Relaxed structures from a DFT study of P on Cu's site at the extrinsic stacking fault on (111) in Cu (Fm-3m)

They can include metastable forms and reference structures, such as a clean host or a free molecule. Learned potentials proposed many of the starting structures, and made any amorphous part.

A guest at one site (Cu155P), relaxed in r2SCAN:
156
Lattice="7.5852 -4.3793 0 0 8.7586 0 0 0 26.8477" pbc="T T T"
Cu 5.057 -2.92 2.058
Cu 1.264 -0.73 2.058
Cu 3.793 -0.73 2.058
Cu 6.321 -0.73 2.058
Cu -0.001 1.459 2.058
Cu 2.528 1.46 2.056
Cu 5.057 1.459 2.058
Cu 6.321 3.649 2.058
Cu 1.264 3.65 2.058
Cu 3.793 3.65 2.058
Cu 0 5.839 2.058
Cu 2.528 5.839 2.058
Cu 2.528 -1.459 4.12
Cu 5.058 -1.46 4.122
Cu 1.264 0.73 4.119
Cu 3.792 0.73 4.119
Cu 6.321 0.729 4.122
Cu 0 2.919 4.12
Cu 2.528 2.919 4.119
Cu 5.057 2.919 4.12
Cu 7.584 2.92 4.122
Cu 1.265 5.11 4.122
Cu 3.792 5.11 4.122
Cu 6.32 5.108 4.122
Cu 3.793 -2.188 6.185
Cu 6.322 -2.191 6.185
Cu 0.002 0.001 6.183
Cu 2.528 0.001 6.183
Cu 5.055 0.001 6.183
Cu 1.265 2.189 6.183
Cu 3.792 2.189 6.183
Cu 6.32 2.189 6.185
Cu 0.002 4.379 6.185
Cu 2.528 4.377 6.183
Cu 5.055 4.379 6.185
Cu 1.264 6.571 6.185
Cu 5.057 -2.92 8.247
Cu 1.266 -0.728 8.249
Cu 3.791 -0.728 8.249
Cu 6.316 -0.727 8.238
Cu 0.002 1.46 8.249
Cu 2.528 1.46 8.247
Cu 5.055 1.46 8.249
Cu 1.265 3.647 8.249
Cu 3.792 3.647 8.249
Cu 6.326 3.652 8.238
Cu 0 5.839 8.247
Cu 2.528 5.834 8.238
Cu 6.325 -3.646 10.317
Cu 5.052 -1.458 10.317
Cu 7.568 -1.45 10.299
Cu 1.266 0.731 10.316
Cu 3.791 0.731 10.316
Cu 6.317 0.733 10.317
Cu 2.528 2.918 10.316
Cu 5.074 2.929 10.299
Cu 1.263 5.104 10.317
Cu 3.794 5.104 10.317
Cu 0.005 7.301 10.317
Cu 2.528 7.279 10.299
Cu 5.057 -2.92 12.387
Cu 1.265 -0.729 12.387
Cu 3.792 -0.729 12.387
Cu 6.321 -0.73 12.387
Cu 0.001 1.46 12.387
P 2.528 1.46 12.387
Cu 5.055 1.46 12.387
Cu 1.265 3.648 12.387
Cu 3.792 3.648 12.387
Cu 6.321 3.649 12.387
Cu 0 5.839 12.387
Cu 2.528 5.839 12.387
Cu 3.794 -2.184 14.456
Cu 6.325 -2.193 14.456
Cu 2.528 0.002 14.457
Cu 5.074 -0.01 14.474
Cu 1.266 2.189 14.457
Cu 3.791 2.189 14.457
Cu 6.317 2.186 14.456
Cu 0.005 4.378 14.456
Cu 2.528 4.399 14.474
Cu 5.052 4.378 14.456
Cu 7.568 4.37 14.474
Cu 1.263 6.574 14.456
Cu 5.057 -2.92 16.526
Cu 1.265 -0.728 16.524
Cu 3.792 -0.728 16.524
Cu 6.326 -0.733 16.535
Cu 0.002 1.459 16.524
Cu 2.528 1.46 16.526
Cu 5.055 1.459 16.524
Cu 1.266 3.648 16.524
Cu 3.791 3.648 16.524
Cu 6.316 3.647 16.535
Cu 0 5.839 16.526
Cu 2.528 5.844 16.535
Cu 6.322 -3.648 18.588
Cu 2.528 -1.458 18.59
Cu 5.055 -1.459 18.588
Cu 1.265 0.73 18.59
Cu 3.792 0.73 18.59
Cu 6.32 0.731 18.588
Cu 0.002 2.919 18.59
Cu 2.528 2.918 18.59
Cu 5.055 2.919 18.59
Cu 1.264 5.107 18.588
Cu 3.793 5.107 18.588
Cu 0.002 7.299 18.588
Cu 6.32 -2.189 20.651
Cu 0 0 20.653
Cu 2.528 0 20.654
Cu 5.057 0 20.653
Cu 7.584 0 20.651
Cu 1.264 2.19 20.654
Cu 3.792 2.19 20.654
Cu 6.321 2.19 20.651
Cu 2.528 4.379 20.653
Cu 5.058 4.379 20.651
Cu 1.265 6.568 20.651
Cu 3.792 6.568 20.651
Cu 5.057 -2.92 22.715
Cu 1.264 -0.731 22.715
Cu 3.793 -0.731 22.715
Cu 6.321 -0.73 22.715
Cu -0.001 1.46 22.715
Cu 2.528 1.46 22.717
Cu 5.057 1.46 22.715
Cu 1.264 3.65 22.715
Cu 3.793 3.65 22.715
Cu 6.321 3.649 22.715
Cu 0 5.839 22.715
Cu 2.528 5.839 22.715
Cu 6.321 -3.65 24.779
Cu 2.528 -1.46 24.779
Cu 5.057 -1.46 24.779
Cu 1.264 0.73 24.779
Cu 3.793 0.73 24.779
Cu 6.321 0.73 24.779
Cu -0.001 2.92 24.779
Cu 2.528 2.92 24.779
Cu 5.057 2.92 24.779
Cu 1.264 5.109 24.779
Cu 3.793 5.109 24.779
Cu 0 7.299 24.779
Cu 3.793 -2.19 26.842
Cu 6.321 -2.189 26.842
Cu -0.001 0 26.841
Cu 2.528 -0.001 26.842
Cu 5.057 0 26.841
Cu 1.264 2.19 26.842
Cu 3.793 2.19 26.842
Cu 6.321 2.19 26.842
Cu 0 4.379 26.842
Cu 2.528 4.38 26.841
Cu 5.057 4.379 26.842
Cu 1.264 6.569 26.842

A guest at one site (Cu155P), relaxed in r2SCAN:
156
Lattice="7.5852 -4.3793 0 0 8.7586 0 0 0 26.8477" pbc="T T T"
Cu 5.058 -2.92 2.055
Cu 1.264 -0.729 2.055
Cu 3.794 -0.73 2.057
Cu 6.322 -0.731 2.055
Cu 0 1.46 2.055
Cu 2.528 1.46 2.055
Cu 5.056 1.46 2.055
Cu 3.792 3.648 2.055
Cu 6.32 3.649 2.057
Cu 1.264 3.65 2.057
Cu 0.001 5.84 2.055
Cu 2.528 5.84 2.055
Cu 6.323 -3.65 4.12
Cu 2.528 -1.458 4.12
Cu 5.06 -1.461 4.12
Cu 1.264 0.73 4.119
Cu 3.791 0.73 4.12
Cu 6.321 0.73 4.113
Cu 0.001 2.918 4.12
Cu 2.527 2.918 4.12
Cu 5.054 2.918 4.12
Cu 1.264 5.113 4.12
Cu 3.793 5.109 4.113
Cu 0.001 7.3 4.12
Cu 6.325 -2.192 6.188
Cu 0 0 6.188
Cu 2.528 0 6.188
Cu 5.061 -0.001 6.176
Cu 7.584 0.004 6.176
Cu 1.264 2.189 6.188
Cu 3.789 2.187 6.188
Cu 6.318 2.187 6.176
Cu 2.53 4.383 6.176
Cu 5.053 4.379 6.176
Cu 1.264 6.574 6.188
Cu 3.795 6.566 6.176
Cu 3.813 -0.741 8.233
Cu 6.328 -0.731 8.244
Cu 5.053 1.454 8.244
Cu 7.582 1.466 8.244
Cu 3.785 3.649 8.244
Cu 6.301 3.638 8.233
Cu 1.264 3.673 8.233
Cu 2.531 5.846 8.244
Cu 5.061 5.833 8.244
Cu 1.264 -0.728 8.258
Cu 0.002 1.459 8.258
Cu 2.527 1.459 8.258
Cu 2.536 -1.459 10.319
Cu 5.064 -1.464 10.319
P 1.264 0.73 10.324
Cu 3.795 0.723 10.319
Cu 6.321 0.73 10.32
Cu 0.005 2.925 10.319
Cu 2.524 2.925 10.319
Cu 5.049 2.915 10.319
Cu 7.578 2.921 10.319
Cu 1.264 5.118 10.319
Cu 3.793 5.109 10.32
Cu 6.318 5.102 10.319
Cu 1.264 -0.728 12.38
Cu 3.812 -0.741 12.403
Cu 6.328 -0.731 12.393
Cu 0.002 1.459 12.38
Cu 2.527 1.459 12.38
Cu 5.053 1.454 12.393
Cu 7.582 1.466 12.393
Cu 3.785 3.649 12.393
Cu 6.301 3.638 12.403
Cu 1.264 3.672 12.403
Cu 2.531 5.846 12.393
Cu 5.061 5.833 12.393
Cu 6.325 -2.192 14.454
Cu 0 0 14.453
Cu 2.528 0 14.453
Cu 5.06 -0.001 14.464
Cu 7.584 0.003 14.464
Cu 1.264 2.19 14.453
Cu 3.789 2.188 14.454
Cu 6.319 2.187 14.464
Cu 2.529 4.383 14.464
Cu 5.053 4.379 14.464
Cu 1.264 6.573 14.454
Cu 3.795 6.566 14.464
Cu 5.059 -2.919 16.529
Cu 1.264 -0.729 16.524
Cu 3.791 -0.729 16.526
Cu 6.321 -0.732 16.529
Cu 0 1.46 16.524
Cu 2.528 1.46 16.524
Cu 5.055 1.46 16.529
Cu 1.264 3.647 16.526
Cu 3.792 3.647 16.529
Cu 6.323 3.651 16.526
Cu 0.002 5.84 16.529
Cu 2.527 5.84 16.529
Cu 6.322 -3.649 18.589
Cu 2.527 -1.459 18.589
Cu 5.055 -1.459 18.589
Cu 1.264 0.73 18.587
Cu 3.792 0.73 18.589
Cu 6.321 0.73 18.589
Cu 0 2.918 18.589
Cu 2.528 2.918 18.589
Cu 5.058 2.921 18.589
Cu 1.264 5.107 18.589
Cu 3.793 5.109 18.589
Cu 0.001 7.299 18.589
Cu 3.792 -2.19 20.652
Cu 6.32 -2.189 20.651
Cu 0 0 20.651
Cu 2.528 0 20.651
Cu 5.057 0 20.652
Cu 1.264 2.189 20.651
Cu 3.794 2.19 20.651
Cu 6.321 2.19 20.652
Cu 0 4.379 20.652
Cu 2.529 4.379 20.652
Cu 5.057 4.379 20.652
Cu 1.264 6.568 20.651
Cu 5.057 -2.919 22.715
Cu 7.584 -2.919 22.715
Cu 3.792 -0.73 22.714
Cu 6.32 -0.73 22.715
Cu 2.529 1.46 22.715
Cu 5.057 1.46 22.715
Cu 1.264 3.649 22.714
Cu 3.793 3.649 22.715
Cu 6.321 3.65 22.714
Cu 0 5.838 22.715
Cu 2.528 5.838 22.715
Cu 1.264 8.028 22.715
Cu 6.321 -3.649 24.777
Cu 2.529 -1.46 24.777
Cu 5.057 -1.46 24.777
Cu 1.264 0.73 24.777
Cu 3.793 0.73 24.777
Cu 6.321 0.73 24.777
Cu 0 2.92 24.777
Cu 2.528 2.92 24.777
Cu 5.057 2.92 24.777
Cu 1.264 5.109 24.777
Cu 3.793 5.109 24.777
Cu 0 7.299 24.777
Cu 3.793 -2.19 26.84
Cu 6.32 -2.189 26.84
Cu -0.001 0 26.841
Cu 2.529 0 26.841
Cu 5.057 0 26.84
Cu 1.264 2.19 26.841
Cu 3.793 2.19 26.84
Cu 6.321 2.189 26.84
Cu 0 4.38 26.84
Cu 2.528 4.38 26.84
Cu 5.057 4.379 26.84
Cu 1.264 6.568 26.84

A guest at one site (Cu155P), relaxed in r2SCAN:
156
Lattice="7.5852 -4.3793 0 0 8.7586 0 0 0 26.8477" pbc="T T T"
Cu 5.057 -2.92 2.049
Cu 0 5.839 2.049
Cu 1.265 -0.729 2.055
Cu 3.792 -0.729 2.055
Cu 6.322 -0.731 2.056
Cu 0.001 1.46 2.055
Cu 2.528 1.46 2.051
Cu 5.056 1.46 2.055
Cu 1.265 3.649 2.055
Cu 3.792 3.649 2.055
Cu 6.32 3.649 2.056
Cu 2.528 5.841 2.056
Cu 2.528 -1.456 4.123
Cu 5.059 -1.463 4.114
Cu 1.265 0.73 4.119
Cu 3.792 0.73 4.119
Cu 6.325 0.73 4.114
Cu 0.003 2.918 4.123
Cu 2.528 2.919 4.119
Cu 5.054 2.918 4.123
Cu 7.583 2.916 4.114
Cu 1.262 5.113 4.114
Cu 3.795 5.113 4.114
Cu 6.317 5.109 4.114
Cu 3.795 -2.183 6.185
Cu 6.326 -2.195 6.185
Cu 2.528 0.002 6.187
Cu 5.074 -0.01 6.166
Cu 1.266 2.189 6.187
Cu 3.791 2.189 6.187
Cu 6.316 2.185 6.185
Cu 0.007 4.378 6.185
Cu 2.528 4.399 6.166
Cu 5.05 4.378 6.185
Cu 7.568 4.369 6.166
Cu 1.262 6.575 6.185
Cu 6.321 -0.73 8.25
Cu 6.32 3.649 8.25
Cu 2.528 5.84 8.25
Cu 5.057 -2.92 8.251
Cu 1.264 -0.729 8.251
Cu 3.792 -0.729 8.251
Cu 0.001 1.459 8.251
P 2.528 1.46 8.265
Cu 5.056 1.459 8.251
Cu 1.265 3.649 8.251
Cu 3.792 3.649 8.251
Cu 0 5.839 8.251
Cu 6.325 -3.646 10.323
Cu 5.052 -1.458 10.323
Cu 7.568 -1.45 10.34
Cu 1.266 0.731 10.324
Cu 3.791 0.731 10.324
Cu 6.317 0.733 10.323
Cu 2.528 2.918 10.324
Cu 5.074 2.929 10.34
Cu 1.264 5.104 10.323
Cu 3.793 5.104 10.323
Cu 0.005 7.301 10.323
Cu 2.528 7.279 10.34
Cu 5.057 -2.92 12.392
Cu 1.266 -0.728 12.389
Cu 3.791 -0.728 12.389
Cu 6.316 -0.727 12.4
Cu 0.002 1.46 12.389
Cu 2.528 1.46 12.392
Cu 5.055 1.46 12.389
Cu 1.265 3.647 12.389
Cu 3.792 3.647 12.389
Cu 6.326 3.652 12.4
Cu 0 5.839 12.392
Cu 2.528 5.834 12.4
Cu 3.793 -2.188 14.458
Cu 6.322 -2.191 14.458
Cu 0.002 0.001 14.459
Cu 2.528 0.001 14.459
Cu 5.055 0.001 14.459
Cu 1.265 2.189 14.459
Cu 3.792 2.189 14.459
Cu 6.32 2.189 14.458
Cu 0.001 4.379 14.458
Cu 2.528 4.377 14.459
Cu 5.055 4.379 14.458
Cu 1.264 6.57 14.458
Cu 5.057 -2.92 16.525
Cu 1.265 -0.73 16.527
Cu 3.792 -0.73 16.527
Cu 6.32 -0.729 16.525
Cu 0 1.46 16.527
Cu 2.528 1.46 16.525
Cu 5.057 1.46 16.527
Cu 1.264 3.649 16.527
Cu 3.793 3.649 16.527
Cu 6.322 3.65 16.525
Cu 0 5.839 16.525
Cu 2.528 5.838 16.525
Cu 6.321 -3.649 18.588
Cu 5.057 -1.46 18.588
Cu 7.584 -1.459 18.587
Cu 1.264 0.73 18.587
Cu 3.792 0.73 18.587
Cu 6.321 0.73 18.588
Cu 2.528 2.919 18.587
Cu 5.058 2.92 18.587
Cu 1.264 5.109 18.588
Cu 3.793 5.109 18.588
Cu 0 7.299 18.588
Cu 2.528 7.298 18.587
Cu 6.321 -2.189 20.651
Cu 0 0 20.651
Cu 2.528 -0.001 20.65
Cu 5.057 0 20.651
Cu 7.584 0 20.651
Cu 1.264 2.19 20.65
Cu 3.793 2.19 20.65
Cu 6.321 2.19 20.651
Cu 2.528 4.38 20.651
Cu 5.058 4.379 20.651
Cu 1.265 6.568 20.651
Cu 3.792 6.568 20.651
Cu 5.057 -2.92 22.712
Cu 1.264 -0.73 22.713
Cu 3.793 -0.73 22.713
Cu 6.321 -0.73 22.713
Cu 0 1.46 22.713
Cu 2.528 1.46 22.712
Cu 5.057 1.46 22.713
Cu 1.264 3.65 22.713
Cu 3.793 3.65 22.713
Cu 6.321 3.65 22.713
Cu 0 5.839 22.712
Cu 2.528 5.839 22.713
Cu 6.321 -3.65 24.776
Cu 2.528 -1.46 24.775
Cu 5.057 -1.46 24.776
Cu 1.264 0.73 24.776
Cu 3.793 0.73 24.776
Cu 6.321 0.73 24.776
Cu 0 2.92 24.775
Cu 2.528 2.92 24.776
Cu 5.057 2.92 24.775
Cu 1.264 5.109 24.776
Cu 3.793 5.109 24.776
Cu 0 7.299 24.776
Cu 3.792 -2.189 26.838
Cu 6.321 -2.189 26.838
Cu -0.001 0 26.839
Cu 2.528 0 26.838
Cu 5.057 0 26.839
Cu 1.264 2.19 26.838
Cu 3.793 2.19 26.838
Cu 6.32 2.19 26.838
Cu 0 4.379 26.838
Cu 2.528 4.38 26.839
Cu 5.057 4.379 26.838
Cu 1.265 6.569 26.838

A guest at one site (Cu155P), relaxed in r2SCAN:
156
Lattice="7.5852 -4.3793 0 0 8.7586 0 0 0 26.8477" pbc="T T T"
Cu 5.057 -2.92 2.059
Cu 1.264 -0.73 2.059
Cu 3.792 -0.73 2.059
Cu 6.321 -0.73 2.059
Cu 0 1.46 2.059
P 2.528 1.46 2.059
Cu 5.057 1.46 2.059
Cu 1.264 3.649 2.059
Cu 3.793 3.649 2.059
Cu 6.321 3.649 2.059
Cu 0 5.839 2.059
Cu 2.528 5.839 2.059
Cu 6.325 -3.644 4.126
Cu 5.05 -1.458 4.126
Cu 7.567 -1.449 4.144
Cu 1.265 0.731 4.125
Cu 3.791 0.731 4.125
Cu 6.317 0.735 4.126
Cu 2.528 2.918 4.125
Cu 5.075 2.93 4.144
Cu 1.262 5.103 4.126
Cu 3.795 5.103 4.126
Cu 0.007 7.3 4.126
Cu 2.528 7.278 4.144
Cu 6.317 -2.19 6.197
Cu 0.003 0.002 6.188
Cu 2.528 0 6.192
Cu 5.054 0.002 6.188
Cu 7.583 0.003 6.197
Cu 1.264 2.19 6.192
Cu 3.792 2.19 6.192
Cu 6.325 2.19 6.197
Cu 2.528 4.376 6.188
Cu 5.059 4.383 6.197
Cu 1.262 6.566 6.197
Cu 3.795 6.566 6.197
Cu 5.057 -2.92 8.26
Cu 1.265 -0.729 8.255
Cu 3.792 -0.729 8.255
Cu 6.32 -0.729 8.253
Cu 0.001 1.46 8.255
Cu 2.528 1.46 8.258
Cu 5.056 1.46 8.255
Cu 1.265 3.648 8.255
Cu 3.792 3.648 8.255
Cu 6.322 3.65 8.253
Cu 0 5.839 8.26
Cu 2.528 5.838 8.253
Cu 6.321 -3.65 10.323
Cu 2.528 -1.46 10.323
Cu 5.057 -1.459 10.323
Cu 1.264 0.73 10.324
Cu 3.793 0.73 10.324
Cu 6.321 0.729 10.323
Cu 0 2.92 10.323
Cu 2.528 2.92 10.324
Cu 5.057 2.92 10.323
Cu 1.265 5.11 10.323
Cu 3.792 5.11 10.323
Cu -0.001 7.299 10.323
Cu 5.057 -2.92 12.39
Cu 1.264 -0.73 12.389
Cu 3.793 -0.73 12.389
Cu 6.321 -0.73 12.389
Cu -0.001 1.46 12.389
Cu 2.528 1.46 12.39
Cu 5.057 1.46 12.389
Cu 1.264 3.65 12.389
Cu 3.793 3.65 12.389
Cu 6.321 3.649 12.389
Cu 0 5.839 12.39
Cu 2.528 5.839 12.389
Cu 3.792 -2.19 14.455
Cu 6.321 -2.189 14.455
Cu 0 0 14.455
Cu 2.528 -0.001 14.455
Cu 5.057 0 14.455
Cu 1.263 2.19 14.455
Cu 3.793 2.19 14.455
Cu 6.321 2.19 14.455
Cu -0.001 4.379 14.455
Cu 2.528 4.38 14.455
Cu 5.057 4.379 14.455
Cu 1.265 6.568 14.455
Cu 5.057 -2.92 16.521
Cu 1.264 -0.73 16.522
Cu 3.793 -0.73 16.522
Cu 6.321 -0.73 16.522
Cu 0 1.46 16.522
Cu 2.528 1.46 16.522
Cu 5.057 1.46 16.522
Cu 1.264 3.65 16.522
Cu 3.793 3.65 16.522
Cu 6.321 3.649 16.522
Cu 0 5.839 16.521
Cu 2.528 5.839 16.522
Cu 6.321 -3.65 18.584
Cu 2.528 -1.46 18.583
Cu 5.057 -1.46 18.584
Cu 1.264 0.73 18.584
Cu 3.793 0.73 18.584
Cu 6.321 0.73 18.584
Cu 0 2.92 18.583
Cu 2.528 2.92 18.584
Cu 5.057 2.92 18.583
Cu 1.264 5.11 18.584
Cu 3.793 5.11 18.584
Cu 0 7.299 18.584
Cu 3.792 -2.189 20.646
Cu 6.322 -2.189 20.646
Cu -0.001 0 20.647
Cu 2.528 0 20.646
Cu 5.057 0 20.647
Cu 1.264 2.19 20.646
Cu 3.792 2.19 20.646
Cu 6.32 2.19 20.646
Cu 0 4.379 20.646
Cu 2.528 4.38 20.647
Cu 5.057 4.379 20.646
Cu 1.265 6.569 20.646
Cu 5.057 -2.92 22.704
Cu 1.265 -0.729 22.709
Cu 3.792 -0.729 22.709
Cu 6.322 -0.731 22.711
Cu 0.001 1.46 22.709
Cu 2.528 1.46 22.706
Cu 5.056 1.46 22.709
Cu 1.265 3.648 22.709
Cu 3.792 3.648 22.709
Cu 6.32 3.649 22.711
Cu 0 5.839 22.704
Cu 2.528 5.84 22.711
Cu 2.528 -1.456 24.777
Cu 5.059 -1.463 24.769
Cu 1.265 0.73 24.773
Cu 3.792 0.73 24.773
Cu 6.325 0.73 24.769
Cu 0.003 2.918 24.777
Cu 2.528 2.919 24.773
Cu 5.054 2.918 24.777
Cu 7.583 2.916 24.769
Cu 1.262 5.112 24.769
Cu 3.795 5.112 24.769
Cu 6.317 5.109 24.769
Cu 3.795 -2.183 26.839
Cu 6.325 -2.195 26.839
Cu 2.528 0.001 26.84
Cu 5.075 -0.011 26.821
Cu 1.265 2.189 26.84
Cu 3.791 2.189 26.84
Cu 6.317 2.185 26.839
Cu 0.007 4.378 26.839
Cu 2.528 4.4 26.821
Cu 5.05 4.378 26.839
Cu 7.567 4.369 26.821
Cu 1.262 6.575 26.839

A guest at one site (Cu155P), relaxed in r2SCAN:
156
Lattice="7.5852 -4.3793 0 0 8.7586 0 0 0 26.8477" pbc="T T T"
Cu 5.039 -2.909 2.081
Cu 1.263 -0.729 2.062
Cu 3.788 -0.725 2.063
Cu 6.319 -0.736 2.063
Cu 0 1.459 2.062
Cu 2.546 1.47 2.081
Cu 5.063 1.461 2.063
Cu 1.266 3.643 2.063
Cu 3.797 3.654 2.063
Cu 6.322 3.65 2.062
Cu 0 5.818 2.081
Cu 2.522 5.84 2.063
Cu 6.321 -3.65 4.129
Cu 2.526 -1.458 4.124
Cu 5.055 -1.456 4.132
Cu 1.264 0.73 4.129
Cu 3.796 0.73 4.132
Cu 6.319 0.727 4.132
Cu 0 2.916 4.124
Cu 2.53 2.923 4.132
Cu 5.06 2.921 4.124
Cu 1.266 5.106 4.132
Cu 3.789 5.109 4.132
Cu 0 7.299 4.129
Cu 3.791 -2.189 6.19
Cu 6.322 -2.19 6.192
Cu 0 0 6.196
Cu 2.527 0 6.192
Cu 5.057 0 6.197
Cu 1.264 2.189 6.192
Cu 3.794 2.19 6.19
Cu 6.321 2.191 6.192
Cu 0 4.378 6.19
Cu 2.528 4.379 6.197
Cu 5.058 4.379 6.192
Cu 1.264 6.57 6.192
Cu 5.056 -2.919 8.253
Cu 1.264 -0.73 8.255
Cu 3.792 -0.731 8.254
Cu 6.322 -0.73 8.254
Cu 0 1.46 8.255
Cu 2.529 1.46 8.253
Cu 5.056 1.46 8.254
Cu 1.263 3.649 8.254
Cu 3.793 3.649 8.254
Cu 6.321 3.649 8.255
Cu 0 5.839 8.253
Cu 2.529 5.84 8.254
Cu 6.321 -3.65 10.322
Cu 2.529 -1.46 10.322
Cu 5.057 -1.46 10.321
Cu 1.264 0.73 10.322
Cu 3.793 0.729 10.321
Cu 6.321 0.73 10.321
Cu 0 2.921 10.322
Cu 2.528 2.92 10.321
Cu 5.056 2.919 10.322
Cu 1.264 5.109 10.321
Cu 3.793 5.109 10.321
Cu 0 7.299 10.322
Cu 5.056 -2.919 12.387
Cu 1.265 -0.73 12.388
Cu 3.793 -0.731 12.388
Cu 6.321 -0.729 12.388
Cu 0 1.46 12.388
Cu 2.529 1.46 12.387
Cu 5.056 1.46 12.388
Cu 3.792 3.649 12.388
Cu 6.32 3.649 12.388
Cu 1.264 3.65 12.388
Cu 0 5.838 12.387
Cu 2.529 5.839 12.388
Cu 3.792 -2.189 14.453
Cu 6.32 -2.19 14.453
Cu 0 0 14.453
Cu 2.529 0 14.453
Cu 5.057 0 14.452
Cu 1.265 2.19 14.453
Cu 3.793 2.19 14.453
Cu 6.321 2.189 14.453
Cu 0 4.379 14.453
Cu 2.528 4.379 14.452
Cu 5.056 4.38 14.453
Cu 1.264 6.568 14.453
Cu 5.056 -2.919 16.52
Cu 1.264 -0.73 16.521
Cu 3.793 -0.73 16.521
Cu 6.321 -0.73 16.521
Cu 0 1.46 16.521
Cu 2.529 1.46 16.52
Cu 5.057 1.46 16.521
Cu 1.264 3.65 16.521
Cu 3.792 3.649 16.521
Cu 6.321 3.649 16.521
Cu 0 5.838 16.52
Cu 2.529 5.839 16.521
Cu 6.321 -3.649 18.581
Cu 2.529 -1.46 18.583
Cu 5.056 -1.46 18.582
Cu 1.264 0.73 18.581
Cu 3.792 0.73 18.582
Cu 6.322 0.73 18.582
Cu 0 2.92 18.583
Cu 2.529 2.919 18.582
Cu 5.056 2.919 18.583
Cu 1.263 5.109 18.582
Cu 3.793 5.11 18.582
Cu 0 7.299 18.581
Cu 3.794 -2.19 20.647
Cu 6.321 -2.191 20.645
Cu 0 0 20.642
Cu 2.527 0 20.645
Cu 5.057 0 20.64
Cu 1.264 2.189 20.645
Cu 3.791 2.189 20.647
Cu 6.322 2.191 20.645
Cu 0 4.381 20.647
Cu 2.528 4.379 20.64
Cu 5.058 4.379 20.645
Cu 1.264 6.57 20.645
Cu 5.06 -2.921 22.713
Cu 1.264 -0.73 22.708
Cu 3.796 -0.73 22.704
Cu 6.319 -0.727 22.704
Cu 0 1.459 22.708
Cu 2.526 1.458 22.713
Cu 5.055 1.456 22.704
Cu 3.789 3.65 22.704
Cu 6.321 3.65 22.708
Cu 1.266 3.653 22.704
Cu 0 5.842 22.713
Cu 2.53 5.836 22.704
Cu 6.322 -3.65 24.775
Cu 2.547 -1.47 24.757
Cu 5.063 -1.461 24.775
Cu 1.263 0.729 24.775
Cu 3.788 0.725 24.775
Cu 6.319 0.736 24.775
Cu 0 2.94 24.757
Cu 2.522 2.918 24.775
Cu 5.039 2.909 24.757
Cu 1.266 5.115 24.775
Cu 3.797 5.104 24.775
Cu 0 7.3 24.775
Cu 3.793 -2.19 26.842
Cu 6.321 -2.189 26.842
P 0 0 26.842
Cu 2.529 0 26.842
Cu 5.057 0 26.843
Cu 1.264 2.19 26.842
Cu 3.793 2.19 26.842
Cu 6.321 2.189 26.842
Cu 0 4.379 26.842
Cu 2.528 4.379 26.843
Cu 5.057 4.379 26.842
Cu 1.264 6.569 26.842
